Relaxed surfaces of MoZr15N18O6 (R3)

Miller indices refer to the conventional cell with roughly a = 14.3 Å, c = 8.7 Å. A slab's termination, or an adsorbate's site, needn't be the most stable one. Unless it was free, the lattice is the bulk crystal's, which may come from another functional.

A (40-41) slab (4 Mo, 72 N, 24 O and 60 Zr atoms), relaxed in r2SCAN with the first 73 atoms held:
160
Lattice="14.2592 0 0 7.1296 12.4745 0 0 0 25.8364" pbc="T T F"
N 14.029 4.365 10.687
O 18.161 10.446 10.704
N 5.492 1.295 10.827
N 6.787 10.357 10.863
N 3.839 4.159 10.975
N 12.777 7.009 10.955
N 15.779 7.031 11.016
O 5.18 7.424 10.982
Zr 8.888 4.893 11.167
Zr 5.625 5.295 11.16
Zr 14.061 2.221 11.265
Zr 16.054 4.797 11.348
Zr 17.475 8.454 11.275
Zr 16.252 11.583 11.285
Zr 3.579 2.034 11.459
Zr 10.681 2.033 11.457
Mo 14.259 8.084 11.532
Zr 7.129 8.278 11.481
Zr 12.465 11.696 11.609
Zr 7.321 1.796 11.682
Zr 12.273 4.907 11.662
Zr 11.025 8.187 11.669
Zr 8.605 11.319 11.708
Zr 19.677 11.732 11.73
O 9.086 9.146 11.973
N 12.63 9.535 11.955
N 15.835 9.566 12.043
N 10.422 12.384 11.983
N 1.642 2.785 12.102
N 7.451 6.174 12.062
O 10.381 6.107 12.202
N 14.486 12.19 12.244
N 14.313 0.297 12.293
N 10.646 0.093 12.508
N 12.39 2.915 12.473
O 9.052 3.088 12.486
O 5.177 5.132 13.346
N 17.893 8.101 13.329
N 16.127 5.301 13.366
N 14.222 7.878 13.439
O 3.901 2.109 13.619
N 6.9 8.502 13.602
N 12.621 5.432 13.742
N 6.787 2.02 13.777
N 10.969 8.297 13.889
N 19.907 11.147 13.87
N 8.649 11.168 13.931
O 12.31 11.562 13.896
Zr 16.018 9.03 14.082
Zr 12.755 9.433 14.074
Zr 3.216 0.117 14.19
Zr 1.992 3.246 14.199
Zr 6.932 6.358 14.18
Zr 8.925 8.935 14.263
Zr 3.552 6.17 14.372
Zr 10.708 6.171 14.373
Mo 7.13 12.222 14.446
Zr 14.258 12.416 14.395
Zr 12.465 3.359 14.523
Zr 8.605 2.982 14.622
Zr 5.418 3.395 14.645
Zr 14.451 5.933 14.597
Zr 19.402 9.044 14.576
Zr 18.154 12.324 14.583
O 9.086 0.808 14.888
N 12.63 1.198 14.87
N 10.422 4.047 14.897
N 1.576 1.229 14.958
N 8.772 6.922 15.016
N 14.58 10.312 14.977
O 17.51 10.244 15.117
N 14.486 3.853 15.159
N 7.184 4.435 15.208
O 12.413 9.348 7.571
N 8.991 9.363 7.576
N 10.642 12.38 7.606
N 6.952 0.099 7.771
O 10.901 6.223 7.9
N 7.05 12.233 7.852
N 10.902 0.019 8.012
O 12.315 3.24 7.966
N 19.68 9.522 7.968
N 5.678 2.961 8.132
N 8.648 2.953 8.074
N 13.961 6.169 8.082
Zr 12.72 1.08 8.342
Zr 10.681 10.389 8.279
Zr 8.882 0.633 8.438
Zr 10.367 4.309 8.415
Zr 1.728 0.562 8.475
Zr 9.221 7.547 8.501
Zr 13.935 10.612 8.486
Zr 5.163 0.793 8.613
Zr 7.295 10.152 8.604
Zr 17.951 10.471 8.62
Mo 7.177 3.863 8.734
Zr 14.11 4.173 8.653
Zr 12.542 7.572 8.709
Zr 5.338 7.633 8.843
Zr 3.918 4.012 8.897
O 16.274 4.886 8.918
Zr 15.658 7.154 8.921
N 5.465 5.462 9.006
N 8.641 5.397 9.148
N 17.493 8.199 9.055
N 14.6 2.116 9.2
N 15.91 11.086 9.226
O 3.236 2.04 9.344
N 7.35 8.01 9.388
N 14.313 8.624 9.447
N 10.665 8.433 9.622
N 12.37 11.274 9.565
O 9.075 11.358 9.616
O 12.305 0.998 10.424
N 9.016 1.174 10.449
N 10.774 3.973 10.396
N 7.078 3.723 10.612
N 3.502 4.241 15.445
N 5.256 7.033 15.408
O 16.184 7.22 15.402
O 12.299 9.348 16.226
N 10.768 12.238 16.215
N 9.005 9.405 16.284
N 7.064 12.025 16.317
N 6.919 0.203 16.471
O 11.008 6.177 16.506
N 5.495 9.599 16.636
N 5.632 2.829 16.708
N 13.906 6.084 16.654
N 11.028 0.011 16.836
Zr 12.799 1.129 16.904
N 8.767 2.765 16.858
Zr 8.915 0.597 17.017
O 12.225 3.299 16.958
Zr 10.321 4.191 16.955
Zr 1.759 0.715 17.088
Mo 7.083 4.34 17.126
Zr 14.425 4.042 17.209
Zr 9.115 7.421 17.241
Zr 17.691 10.224 17.212
Zr 14.086 10.524 17.234
Zr 5.052 0.665 17.345
Zr 3.909 3.902 17.409
Zr 5.373 7.582 17.424
Zr 12.514 7.662 17.35
Zr 7.457 10.049 17.405
Zr 15.788 7.139 17.477
Zr 10.715 10.324 17.551
N 14.547 2.04 17.74
N 8.569 5.263 17.715
N 5.628 5.264 17.781
N 17.618 8.193 17.821
O 3.347 1.986 17.923
O 16.206 4.972 17.871
N 15.965 11.155 17.861
N 14.331 8.454 17.977
N 7.318 8.116 18.103
N 10.745 8.316 18.239
O 8.964 11.366 18.227
N 12.399 11.331 18.282

A (0001) slab (4 Mo, 72 N, 24 O and 60 Zr atoms), relaxed in r2SCAN with the first 74 atoms held:
160
Lattice="14.2592 0 0 7.1296 12.3488 0 0 0 25.886" pbc="T T F"
N 17.552 5.961 10.708
N 10.646 6.517 10.708
N 14.58 12.22 10.708
O 16.182 3.369 10.818
O 9.086 9 10.818
O 17.51 12.329 10.818
N 8.772 2.906 10.977
N 5.26 3.299 10.977
N 7.357 6.144 10.977
Zr 6.932 1.93 11.233
Zr 9.122 5.038 11.233
Zr 5.335 5.381 11.233
Zr 12.547 5.507 11.24
Zr 17.475 8.113 11.24
Zr 12.755 11.078 11.24
Zr 3.552 2.049 11.473
Zr 10.708 2.051 11.473
Zr 7.129 8.248 11.473
Zr 15.735 5.35 11.622
Zr 11.025 8.396 11.622
Zr 16.018 10.952 11.622
Mo 14.259 8.233 11.673
Zr 14.451 2.183 11.772
Zr 8.925 11.091 11.772
Zr 19.402 11.423 11.772
N 1.868 0.813 11.962
N 12.621 1.211 11.962
N 6.9 10.325 11.962
O 5.177 0.738 12.115
O 11.031 4.115 12.115
O 5.18 7.496 12.115
N 13.916 4.235 12.251
N 17.893 9.934 12.251
N 10.969 10.528 12.251
N 12.777 7.334 12.498
N 15.779 7.399 12.498
N 14.222 9.965 12.498
N 7.184 2.266 13.388
N 5.5 4.995 13.388
N 8.705 5.088 13.388
N 10.422 1.845 13.652
N 3.516 2.401 13.652
N 7.451 8.103 13.652
O 16.215 4.883 13.761
O 10.381 8.213 13.761
O 16.182 11.601 13.761
N 14.486 2.028 13.921
N 8.772 11.138 13.921
N 19.519 11.532 13.921
Zr 1.992 0.922 14.177
Zr 12.465 1.265 14.177
Zr 5.418 1.391 14.184
Zr 10.346 3.996 14.184
Zr 5.625 6.961 14.184
Zr 6.932 10.162 14.177
Zr 14.258 4.132 14.417
Zr 10.708 10.284 14.417
Zr 17.811 10.282 14.417
Zr 8.605 1.233 14.566
Mo 7.13 4.116 14.617
Zr 3.895 4.28 14.566
Zr 8.888 6.836 14.566
Zr 16.054 6.975 14.716
Zr 12.273 7.307 14.716
Zr 14.451 10.416 14.716
N 14.029 6.208 14.906
N 16.127 9.046 14.906
N 12.621 9.444 14.906
O 12.31 3.38 15.059
O 19.437 8.971 15.059
O 11.031 12.347 15.059
N 6.787 0.119 15.195
N 10.763 5.818 15.195
N 3.839 6.412 15.195
N 1.532 0.873 7.54
N 12.737 0.89 7.54
N 7.12 10.586 7.54
N 14.486 4.082 7.876
N 15.961 7.104 7.923
N 12.43 7.323 7.923
N 10.551 10.111 7.876
N 14.386 10.271 7.923
N 17.74 10.504 7.876
O 9.028 0.727 8.109
O 3.245 4.167 8.109
O 9.116 7.455 8.109
Mo 0 0 8.214
Zr 14.146 6.103 8.314
Zr 16.16 9.199 8.314
Zr 12.471 9.395 8.314
Zr 12.886 2.831 8.513
Zr 19.624 9.744 8.513
Zr 10.268 12.122 8.513
Zr 11.013 0.094 8.648
Zr 1.705 2.764 8.648
Zr 8.671 9.49 8.648
Zr 17.696 6.127 8.652
Zr 10.718 6.309 8.652
Zr 14.364 12.261 8.652
N 6.825 2.085 8.94
Zr 8.955 2.783 8.904
Zr 5.062 3.202 8.904
N 9.041 4.868 8.94
N 5.523 5.396 8.94
Zr 7.372 6.364 8.904
O 12.264 4.859 9.287
O 18.178 8.191 9.287
O 12.336 11.647 9.287
N 3.632 1.723 9.358
N 10.951 2.284 9.358
N 6.805 8.342 9.358
N 14.242 1.865 9.601
N 8.753 11.431 9.601
N 19.782 11.401 9.601
N 14.335 6.415 10.44
N 12.647 9.076 10.44
N 15.795 9.207 10.44
N 5.667 3.209 15.472
N 8.647 3.303 15.472
N 7.075 5.837 15.472
N 1.614 0.94 16.316
N 12.638 0.927 16.316
N 7.137 10.481 16.316
O 9.039 0.739 16.613
N 14.588 4.019 16.559
O 3.25 4.152 16.613
O 9.1 7.458 16.613
N 10.445 10.054 16.559
N 17.744 10.625 16.559
N 15.867 6.948 16.938
N 12.343 7.483 16.938
N 14.568 10.267 16.938
Zr 14.015 5.971 17
Zr 16.34 9.152 17
Zr 12.423 9.575 17
Zr 7.031 0.103 17.233
Zr 12.723 2.874 17.241
Zr 10.655 6.037 17.233
Zr 3.703 6.209 17.233
Zr 19.668 9.582 17.241
Zr 10.386 12.242 17.241
Zr 11.109 0.236 17.384
Zr 1.78 2.61 17.384
Zr 8.5 9.503 17.384
Zr 8.917 2.93 17.615
Zr 5.208 3.162 17.615
Zr 7.264 6.257 17.615
Mo 0 0 17.702
O 12.275 4.907 17.806
O 18.131 8.177 17.806
O 12.372 11.614 17.806
N 3.653 1.84 18.036
N 6.984 2.09 17.981
N 10.839 2.243 18.036
N 8.957 5.003 17.981
N 5.448 5.255 17.981
N 6.897 8.265 18.036
N 14.277 1.769 18.359
N 8.653 11.449 18.359
N 19.848 11.48 18.359

A (10-11) slab (2 Mo, 36 N, 12 O and 30 Zr atoms), relaxed in r2SCAN with the first 34 atoms held:
80
Lattice="8.7431 0 0 -2.8846 8.2535 0 0 0 28.1376" pbc="T T F"
N 4.896 4.067 11.323
Zr 5.895 2.171 11.414
Zr 0.105 6.283 11.413
N 6.905 0.248 11.507
O 0.591 4.154 11.647
Zr 2.882 4.391 11.734
N -2.044 6.207 11.736
Zr 2.817 7.411 12.956
N 0.57 0.897 13.096
O 4.877 1.294 13.136
N 6.96 3.176 13.066
Zr 2.69 0.832 13.234
Zr 5.744 4.992 13.156
N 2.513 2.948 13.317
N 3.65 5.534 13.391
N 0.701 7.063 13.389
Zr 0.294 2.963 13.454
N 6.517 6.366 14.684
N 3.859 8.159 14.738
Zr 6.188 1.956 14.75
O 0.842 4.565 14.923
Zr 3.012 4.242 15.019
O 5.171 3.918 15.103
Mo 0.157 0.221 15.173
Zr -0.184 6.47 15.226
N 2.066 0.351 15.321
N -0.412 2.045 15.358
Zr 5.757 5.511 16.475
N 5.331 1.47 16.633
N 2.386 2.964 16.625
N 3.551 5.558 16.706
Zr 3.284 7.665 16.713
O 1.147 7.233 16.86
N 5.508 7.695 16.851
N 3.475 2.325 7.444
O 7.034 1.053 7.462
N 0.906 3.979 7.615
Zr 0.528 5.978 7.737
O -0.784 7.936 7.779
Zr 0.026 0.144 8.015
Zr 5.554 2.323 8.08
Mo 3.007 4.031 8.124
N 2.459 6.153 8.121
N 4.868 4.382 8.276
Zr 2.775 1.17 9.152
N 5.245 7.059 9.337
N -0.488 5.522 9.449
N 0.593 1.323 9.516
Zr 0.28 3.475 9.538
N 4.885 1.108 9.586
O 6.916 3.067 9.689
Zr 3.149 7.501 9.672
N 2.52 3.339 9.755
Zr 6.088 5.162 9.892
O 2.535 0.136 11.089
N 2.23 6.353 11.059
Zr -2.687 8.192 11.247
Zr 0.286 3.574 16.937
N -0.932 5.32 16.912
Zr 3.259 1.125 17.105
N -0.693 2.33 18.323
O 5.481 4.299 18.282
Zr 3.154 4.147 18.35
N 2.029 0.01 18.564
Zr 5.952 2.19 18.726
N 1.12 4.423 18.681
O 6.461 0.032 18.768
Zr 0.199 6.366 18.815
N 3.787 2.154 18.943
Zr 0.017 0.323 19.105
Zr -0.178 3.309 20.076
O -0.981 5.388 20.114
Zr 2.843 0.925 20.232
Zr 5.73 4.997 20.229
N 3.581 5.107 20.193
N 1.198 7.465 20.303
Zr 3.305 7.031 20.439
N 6.461 3.025 20.535
N 5.382 7.127 20.48
N 0.899 1.618 20.562

A (11-20) slab (2 Mo, 36 N, 12 O and 30 Zr atoms), relaxed in r2SCAN with the first 34 atoms held:
80
Lattice="8.7431 0 0 2.9738 8.3161 0 0 0 28.0175" pbc="T T F"
Zr 5.585 7.542 11.245
Zr 8.651 3.478 11.282
O 3.943 1.022 11.409
N 1.922 2.96 11.354
O 6.36 3.284 11.443
Zr 2.77 5.009 11.479
O 6.611 6.32 12.738
Zr 11.526 8.138 12.703
N 6.347 0.045 12.779
Zr 2.922 2.083 13.038
N 3.986 4.016 13.003
N 1.865 0.161 13.12
Zr 8.781 6.241 13.065
N 8.283 4.119 13.326
Zr 6.063 4.244 13.382
O 10.941 6.15 13.388
Zr 6.079 7.524 14.63
O 8.266 0.854 14.667
N 3.931 1.195 14.747
O 1.903 3.129 14.664
Zr 5.978 0.735 14.822
Zr 3.214 4.857 14.904
N 6.34 2.894 14.987
N 8.155 6.984 14.978
Zr 8.459 2.981 15.112
N 5.358 5.427 15.134
N 2.357 6.238 16.273
Zr 2.728 1.897 16.418
N 5.109 8.073 16.386
Mo 5.926 4.348 16.616
N 7.836 4.541 16.579
Zr 2.989 8.312 16.615
N 3.77 3.813 16.67
Zr 9.007 6.477 16.808
O 5.274 5.005 7.546
O 7.542 7.642 7.471
Zr 9.146 3.296 7.644
N 9.774 5.264 7.611
Zr 6.084 0.678 7.912
N 8.194 1.243 7.864
N 2.32 2.855 7.871
Zr 3.133 4.837 7.87
N 3.424 6.973 8.099
Zr 5.677 7.073 8.098
N 5.274 2.069 9.08
Mo 0.099 0.062 9.171
N 8.021 3.888 9.246
Zr 8.654 6.01 9.213
N 2.037 0.354 9.39
Zr 5.891 4.118 9.418
N 9.663 7.962 9.479
Zr 3.132 2.235 9.718
N 3.755 4.349 9.74
N 6.482 6.224 9.731
Zr 6.22 1.145 11.028
N 8.279 1.258 11.102
N 9.424 5.51 11.082
N 3.617 6.969 11.099
N 6.603 0.233 16.889
N 9.358 2.111 16.956
Zr 3.23 5.208 18.13
N 5.413 5.403 18.112
N 3.58 1.288 18.281
N 6.439 2.832 18.252
Zr 8.459 3.391 18.465
O 9.779 5.168 18.54
N 7.816 7.114 18.545
O 3.486 7.472 18.533
Zr 5.751 7.599 18.468
Zr 5.744 0.804 18.794
Zr 5.654 3.902 19.816
N 3.418 4.104 19.829
O 9.435 2.121 19.859
Zr 8.804 6.183 20.001
Zr 3.026 2.043 20.067
Zr 0.272 0.22 20.233
N 7.578 4.531 20.23
N 9.924 8.017 20.225
N 5.275 8.278 20.43
O 5.03 2.008 20.503
